Relaxed point defects in MgZn4O5 (P3m1)

Each is one defect in a periodic cell, named by the atoms that it adds and removes. Nearby atoms may have rearranged, and its site needn't be the most stable one. Unless it was free, the lattice is the bulk crystal's, which may come from another functional.

Tl in place of one Mg atom (Mg17O90TlZn72, charge +1), loosely relaxed in HSE06:
180
Lattice="9.7352 0 0 4.8676 8.4309 0 0 0 25.9006" pbc="T T T"
Mg 3.299 0.012 0.005
Mg 6.438 0.014 0.005
Mg 4.865 2.81 0.021
Mg 1.658 2.856 0.005
Mg 8.072 2.855 0.003
Mg 3.229 5.572 0.005
Mg 6.506 5.568 0.004
Mg 9.735 5.623 0.016
O 3.237 1.871 0.581
O 6.495 1.874 0.581
O 9.733 2.024 0.645
O 4.867 4.691 0.581
O 8.122 4.692 0.594
O 11.352 4.693 0.593
O 6.614 7.422 0.644
O 12.862 7.428 0.643
O 9.738 7.488 0.593
Zn 3.244 1.874 2.575
Zn 6.484 1.875 2.575
Zn 4.865 4.68 2.575
Zn 8.113 4.686 2.581
Zn 11.352 4.687 2.58
Zn 9.733 7.49 2.58
Zn 9.732 1.915 2.673
Zn 6.522 7.473 2.671
Zn 12.945 7.475 2.669
O 9.735 0.002 3.147
O 3.257 0.01 3.206
O 6.476 0.01 3.206
O 1.636 2.818 3.206
O 4.865 2.81 3.182
O 8.094 2.818 3.208
O 3.246 5.605 3.206
O 6.486 5.603 3.207
O 9.733 5.621 3.195
Mg 0 0.001 5.161
Mg 3.254 0.006 5.189
Mg 6.481 0.006 5.189
Mg 1.631 2.817 5.189
Mg 4.866 2.811 5.165
Mg 8.102 2.816 5.19
Mg 3.244 5.611 5.189
Mg 6.489 5.61 5.19
Mg 9.735 5.622 5.176
O 3.25 1.877 5.724
O 6.485 1.878 5.724
O 9.735 1.873 5.7
O 4.867 4.679 5.724
O 8.116 4.687 5.726
O 11.355 4.687 5.725
O 6.489 7.496 5.7
O 9.736 7.492 5.725
O 12.983 7.497 5.7
Zn 3.246 1.874 7.711
Zn 6.484 1.874 7.712
Zn 9.733 1.871 7.698
Zn 4.865 4.678 7.711
Zn 8.112 4.684 7.713
Zn 11.353 4.684 7.713
Zn 6.487 7.493 7.698
Zn 9.733 7.49 7.713
Zn 12.979 7.494 7.698
O 9.734 -0.001 8.298
O 4.865 2.809 8.318
O 8.113 2.807 8.302
O 11.353 2.808 8.303
O 6.487 5.623 8.302
O 9.733 5.62 8.316
O 12.979 5.623 8.303
O 8.108 8.429 8.303
O 11.359 8.429 8.303
Zn 0.003 0.002 10.291
Zn 3.247 0.003 10.294
Zn 6.495 0.002 10.294
Zn 1.624 2.812 10.295
Zn 4.871 2.813 10.306
Zn 8.117 2.812 10.294
Zn 3.249 5.625 10.294
Zn 6.492 5.625 10.294
Zn 9.738 5.623 10.304
O 3.245 1.875 10.903
O 6.495 1.874 10.903
O 9.738 1.874 10.902
O 4.87 4.689 10.903
O 8.113 4.685 10.902
O 11.362 4.685 10.902
O 6.491 7.497 10.902
O 9.738 7.499 10.902
O 12.984 7.497 10.902
Zn 3.241 1.871 12.888
Zn 6.49 1.871 12.888
Zn 9.733 1.871 12.887
Zn 4.866 4.685 12.888
Zn 8.109 4.681 12.887
Zn 11.358 4.682 12.886
Zn 6.487 7.493 12.887
Zn 9.733 7.495 12.886
Zn 12.98 7.494 12.887
O -0.001 -0.001 13.502
O 4.866 2.809 13.495
O 8.112 2.809 13.5
O 11.356 2.81 13.5
O 6.489 5.621 13.5
O 9.734 5.62 13.494
O 12.979 5.621 13.5
O 8.111 8.429 13.5
O 11.357 8.43 13.5
Zn 0.002 0.002 15.48
Zn 3.247 0.002 15.477
Zn 6.493 0.002 15.477
Zn 1.624 2.812 15.477
Zn 4.87 2.813 15.471
Zn 8.116 2.812 15.478
Zn 3.247 5.624 15.477
Zn 6.492 5.624 15.478
Zn 9.737 5.623 15.47
O 3.248 1.876 16.098
O 6.49 1.876 16.098
O 9.737 1.876 16.103
O 4.869 4.684 16.098
O 8.116 4.687 16.098
O 11.358 4.686 16.098
O 6.492 7.496 16.102
O 9.737 7.494 16.098
O 12.981 7.496 16.102
Zn 3.245 1.873 18.071
Zn 6.483 1.873 18.071
Zn 9.732 1.872 18.078
Zn 4.864 4.678 18.071
Zn 8.113 4.684 18.07
Zn 11.351 4.684 18.07
Zn 6.488 7.492 18.078
Zn 9.732 7.488 18.07
Zn 12.977 7.492 18.077
O 3.247 0.001 18.697
O 6.484 0.001 18.697
O 1.624 2.812 18.697
O 4.865 2.809 18.711
O 8.107 2.811 18.697
O 3.242 5.615 18.697
O 6.488 5.615 18.697
O 9.733 5.619 18.711
O 14.601 8.43 18.698
Zn 0.002 0.003 20.668
Zn 3.259 0.01 20.663
Zn 6.48 0.01 20.662
Zn 1.637 2.82 20.663
Zn 4.869 2.813 20.682
Zn 8.102 2.82 20.662
Zn 3.247 5.61 20.662
Zn 6.491 5.61 20.662
Zn 9.737 5.623 20.682
O 3.245 1.875 21.32
O 6.492 1.875 21.319
O 9.736 1.886 21.276
O 4.869 4.687 21.32
O 8.112 4.686 21.32
O 11.36 4.686 21.321
O 6.499 7.492 21.276
O 9.737 7.498 21.321
O 12.973 7.492 21.278
Zn 9.731 1.948 23.22
Zn 6.551 7.455 23.22
Zn 12.912 7.456 23.222
Zn 3.243 1.874 23.292
Zn 6.482 1.875 23.291
Zn 4.864 4.677 23.291
Zn 8.113 4.686 23.29
Zn 11.351 4.685 23.291
Zn 9.732 7.49 23.291
O 9.733 0.001 23.767
O 8.113 2.806 23.944
O 11.35 2.806 23.945
O 6.485 5.626 23.944
O 9.733 5.621 23.945
O 12.98 5.626 23.945
O 8.103 8.428 23.946
O 11.361 8.43 23.945
O 4.864 2.809 23.951
Tl 0.006 0.009 25.894

Tl in place of one Mg atom (Mg17O90TlZn72, atomic moments summing to 0.8 μB), relaxed in HSE06:
180
Lattice="9.7352 0 0 4.8676 8.4309 0 0 0 25.9006" pbc="T T T"
Mg 4.862 2.809 0.007
Mg 9.731 5.621 0.018
O 3.24 1.874 0.566
O 6.485 1.874 0.566
O 4.863 4.683 0.566
O 8.108 4.685 0.574
O 11.355 4.685 0.574
O 9.732 7.496 0.573
O 9.728 2.084 0.669
O 6.664 7.388 0.668
O 12.806 7.396 0.667
Zn 3.235 1.87 2.556
Zn 6.486 1.87 2.556
Zn 9.727 1.895 2.628
Zn 4.861 4.685 2.556
Zn 8.103 4.681 2.552
Zn 11.353 4.681 2.552
Zn 6.502 7.48 2.627
Zn 9.728 7.495 2.551
Zn 12.955 7.482 2.627
O 3.254 0.01 3.214
O 6.469 0.011 3.214
O 9.73 -0.001 3.197
O 1.634 2.817 3.214
O 4.861 2.809 3.178
O 8.087 2.817 3.216
O 3.242 5.601 3.215
O 6.481 5.599 3.216
O 9.729 5.62 3.183
Mg 4.864 2.81 5.147
Mg 3.248 0.004 5.177
Mg 6.479 0.003 5.177
Mg 9.731 0 5.171
Mg 1.625 2.815 5.177
Mg 8.101 2.815 5.178
Mg 3.24 5.613 5.177
Mg 6.486 5.612 5.178
Mg 9.731 5.62 5.152
O 3.248 1.878 5.737
O 6.48 1.877 5.738
O 9.732 1.876 5.727
O 4.864 4.677 5.738
O 8.114 4.687 5.738
O 11.349 4.688 5.738
O 6.488 7.494 5.727
O 9.732 7.488 5.738
O 12.976 7.494 5.727
Zn 3.243 1.874 7.712
Zn 6.48 1.874 7.712
Zn 9.73 1.873 7.706
Zn 4.862 4.676 7.712
Zn 8.111 4.684 7.712
Zn 11.348 4.684 7.711
Zn 6.486 7.492 7.706
Zn 9.729 7.487 7.711
Zn 12.974 7.492 7.706
O 4.862 2.809 8.336
O 8.108 2.809 8.323
O 11.352 2.809 8.323
O 6.485 5.62 8.323
O 9.73 5.619 8.335
O 12.975 5.62 8.323
O 8.108 8.429 8.323
O 11.353 8.429 8.323
O 14.598 8.43 8.319
Zn 0.001 0.002 10.301
Zn 3.246 0.002 10.304
Zn 6.492 0.002 10.304
Zn 1.623 2.812 10.304
Zn 4.868 2.813 10.315
Zn 8.114 2.812 10.304
Zn 3.246 5.623 10.304
Zn 6.491 5.623 10.304
Zn 9.736 5.623 10.314
O 3.243 1.874 10.919
O 6.492 1.874 10.919
O 9.735 1.874 10.917
O 4.868 4.688 10.919
O 8.111 4.685 10.918
O 11.36 4.685 10.918
O 6.489 7.496 10.917
O 9.736 7.498 10.918
O 12.982 7.497 10.917
Zn 3.24 1.871 12.901
Zn 6.491 1.871 12.9
Zn 9.733 1.871 12.898
Zn 4.865 4.687 12.901
Zn 8.108 4.681 12.9
Zn 11.359 4.682 12.9
Zn 6.486 7.494 12.898
Zn 9.733 7.497 12.9
Zn 12.98 7.495 12.898
O -0.001 0 13.516
O 4.866 2.81 13.501
O 8.113 2.809 13.512
O 11.355 2.809 13.512
O 6.489 5.622 13.512
O 9.734 5.62 13.501
O 12.979 5.623 13.512
O 8.11 8.429 13.512
O 11.358 8.43 13.512
Zn 0.003 0.003 15.5
Zn 3.244 0.001 15.494
Zn 6.497 0.001 15.494
Zn 4.87 2.814 15.479
Zn 8.119 2.811 15.495
Zn 11.356 2.811 15.494
Zn 6.492 5.628 15.495
Zn 9.738 5.624 15.479
Zn 12.983 5.629 15.495
O 3.249 1.878 16.096
O 6.489 1.878 16.096
O 9.737 1.875 16.114
O 4.869 4.684 16.096
O 8.117 4.688 16.096
O 11.357 4.688 16.096
O 6.491 7.497 16.113
O 9.737 7.494 16.096
O 12.983 7.497 16.113
Zn 3.248 1.876 18.076
Zn 6.482 1.876 18.077
Zn 9.733 1.866 18.105
Zn 4.865 4.678 18.077
Zn 8.115 4.686 18.077
Zn 11.35 4.686 18.076
Zn 6.482 7.498 18.104
Zn 9.733 7.488 18.076
Zn 12.984 7.497 18.104
O 3.251 0.005 18.683
O 6.48 0.004 18.683
O 9.733 0 18.718
O 1.629 2.815 18.684
O 4.866 2.811 18.705
O 8.103 2.815 18.684
O 3.243 5.612 18.684
O 6.488 5.612 18.684
O 9.733 5.621 18.704
Zn 3.265 0.013 20.662
Zn 6.472 0.012 20.661
Zn 9.735 0.003 20.73
Zn 1.641 2.826 20.662
Zn 4.868 2.814 20.688
Zn 8.096 2.825 20.662
Zn 3.244 5.604 20.662
Zn 6.492 5.604 20.662
Zn 9.736 5.624 20.689
O 9.736 1.914 21.229
O 6.523 7.479 21.229
O 12.947 7.478 21.23
O 3.246 1.877 21.305
O 6.489 1.877 21.305
O 4.867 4.686 21.304
O 8.112 4.687 21.307
O 11.357 4.687 21.308
O 9.735 7.496 21.308
Zn 9.73 1.946 23.201
Zn 6.549 7.456 23.201
Zn 12.912 7.456 23.203
Zn 3.238 1.871 23.29
Zn 6.485 1.872 23.289
Zn 4.862 4.683 23.289
Zn 8.113 4.686 23.29
Zn 11.348 4.686 23.291
Zn 9.73 7.488 23.292
O 9.732 -0.001 23.497
O 4.863 2.81 23.931
O 8.11 2.811 23.919
O 11.351 2.811 23.922
O 6.488 5.621 23.919
O 9.731 5.621 23.935
O 12.975 5.622 23.922
O 8.108 8.428 23.923
O 11.354 8.428 23.922
Tl 9.737 0.005 25.784
Mg 3.278 0.005 25.895
Mg 6.45 0.006 25.895
Mg 1.642 2.841 25.894
Mg 8.081 2.841 25.892
Mg 3.228 5.586 25.895
Mg 6.498 5.582 25.892

Tl in place of one Mg atom (Mg17O90TlZn72, charge -1), loosely relaxed in HSE06:
180
Lattice="9.7352 0 0 4.8676 8.4309 0 0 0 25.9006" pbc="T T T"
Mg 4.868 2.811 0.001
Mg 9.735 5.621 0.022
O 3.248 1.875 0.563
O 6.489 1.875 0.563
O 4.868 4.683 0.563
O 8.106 4.68 0.562
O 11.366 4.68 0.562
O 9.736 7.504 0.562
O 9.735 2.123 0.718
O 6.706 7.369 0.718
O 12.766 7.37 0.721
Zn 3.236 1.867 2.548
Zn 6.496 1.867 2.547
Zn 4.865 4.691 2.547
Zn 8.102 4.677 2.533
Zn 11.363 4.676 2.533
Zn 9.733 7.502 2.533
Zn 9.732 1.885 2.621
Zn 6.499 7.484 2.622
Zn 12.964 7.484 2.625
O 3.266 0.016 3.237
O 6.465 0.016 3.238
O 1.647 2.819 3.236
O 4.867 2.809 3.18
O 8.086 2.82 3.237
O 3.247 5.59 3.238
O 6.485 5.591 3.237
O 9.734 5.619 3.179
O 4.866 8.429 3.239
Mg 4.867 2.809 5.14
Mg 9.734 5.62 5.141
Mg 3.253 0.003 5.183
Mg 6.481 0.003 5.185
Mg 1.63 2.815 5.183
Mg 8.105 2.815 5.184
Mg 3.243 5.61 5.185
Mg 6.49 5.61 5.184
Mg 4.867 8.43 5.19
O 3.253 1.878 5.76
O 6.482 1.878 5.761
O 9.736 1.878 5.755
O 4.868 4.674 5.761
O 8.122 4.689 5.759
O 11.348 4.689 5.759
O 6.494 7.492 5.755
O 9.735 7.483 5.759
O 12.976 7.492 5.756
Zn 3.247 1.874 7.725
Zn 6.481 1.874 7.725
Zn 9.733 1.873 7.723
Zn 4.864 4.674 7.725
Zn 8.115 4.684 7.723
Zn 11.349 4.684 7.723
Zn 6.49 7.49 7.723
Zn 9.732 7.484 7.724
Zn 12.975 7.49 7.723
O 1.621 2.809 8.347
O 8.11 2.809 8.346
O 3.242 5.617 8.346
O 6.488 5.617 8.346
O 4.866 8.429 8.343
O 8.111 8.429 8.347
O 11.354 8.429 8.346
O 4.865 2.808 8.362
O 9.732 5.618 8.36
Zn 0.002 0.002 10.319
Zn 3.247 0.002 10.322
Zn 6.493 0.002 10.322
Zn 1.625 2.812 10.322
Zn 4.87 2.812 10.336
Zn 8.115 2.812 10.321
Zn 3.247 5.622 10.321
Zn 6.492 5.622 10.321
Zn 9.737 5.622 10.334
O 3.243 1.873 10.942
O 6.495 1.873 10.941
O 9.737 1.873 10.939
O 4.869 4.689 10.941
O 8.111 4.683 10.941
O 11.362 4.684 10.941
O 6.491 7.496 10.939
O 9.737 7.498 10.941
O 12.983 7.496 10.939
Zn 3.238 1.869 12.925
Zn 6.495 1.869 12.924
Zn 9.734 1.869 12.921
Zn 4.867 4.69 12.924
Zn 8.107 4.68 12.924
Zn 11.362 4.68 12.923
Zn 6.486 7.495 12.921
Zn 9.734 7.499 12.923
Zn 12.982 7.495 12.921
O -0.001 -0.001 13.538
O 4.867 2.81 13.508
O 8.116 2.808 13.533
O 11.354 2.808 13.532
O 6.49 5.624 13.533
O 9.735 5.62 13.509
O 12.98 5.624 13.532
O 8.109 8.428 13.532
O 11.36 8.429 13.532
Zn 0.004 0.003 15.531
Zn 4.872 2.814 15.489
Zn 8.126 2.807 15.523
Zn 11.352 2.808 15.522
Zn 6.494 5.635 15.522
Zn 9.739 5.624 15.49
Zn 12.984 5.635 15.521
Zn 8.106 8.428 15.522
Zn 11.371 8.428 15.521
O 3.253 1.879 16.094
O 6.489 1.878 16.095
O 9.738 1.872 16.141
O 4.87 4.681 16.095
O 8.121 4.689 16.097
O 11.356 4.689 16.096
O 6.489 7.499 16.141
O 9.738 7.491 16.096
O 12.987 7.499 16.14
Zn 3.254 1.879 18.082
Zn 6.481 1.878 18.083
Zn 4.867 4.673 18.083
Zn 8.121 4.688 18.084
Zn 11.347 4.689 18.083
Zn 9.734 7.482 18.083
Zn 9.735 1.853 18.157
Zn 6.473 7.504 18.157
Zn 12.996 7.503 18.155
O 3.263 0.011 18.665
O 6.473 0.01 18.666
O 1.641 2.82 18.665
O 4.868 2.811 18.706
O 8.095 2.819 18.666
O 3.245 5.601 18.666
O 6.489 5.601 18.666
O 9.735 5.621 18.708
O -0.001 -0.001 18.77
Zn 3.286 0.019 20.655
Zn 6.457 0.017 20.655
Zn 1.658 2.837 20.655
Zn 4.871 2.814 20.699
Zn 8.085 2.836 20.656
Zn 3.243 5.585 20.656
Zn 6.498 5.586 20.656
Zn 9.738 5.623 20.708
Zn 0.002 0.002 20.861
O 9.74 1.988 21.16
O 6.591 7.443 21.161
O 12.885 7.441 21.164
O 3.253 1.879 21.301
O 6.488 1.878 21.3
O 4.87 4.681 21.299
O 8.115 4.686 21.306
O 11.359 4.687 21.308
O 9.737 7.495 21.308
O 0.001 0.001 23.022
Zn 9.736 1.936 23.166
Zn 6.545 7.464 23.167
Zn 12.928 7.464 23.171
Zn 3.237 1.868 23.296
Zn 6.499 1.868 23.295
Zn 4.867 4.694 23.295
Zn 8.116 4.686 23.296
Zn 11.355 4.686 23.298
Zn 9.735 7.491 23.298
O 4.868 2.811 23.919
O 8.123 2.809 23.908
O 11.349 2.809 23.912
O 6.494 5.63 23.909
O 9.736 5.621 23.932
O 12.978 5.63 23.913
O 8.107 8.424 23.913
O 11.365 8.425 23.914
Tl 4.867 8.43 25.638
Mg 8.107 2.826 25.894
Mg 11.364 2.826 25.896
Mg 6.501 5.608 25.894
Mg 12.97 5.609 25.897
Mg 8.129 8.428 25.897
Mg 11.342 8.428 25.898
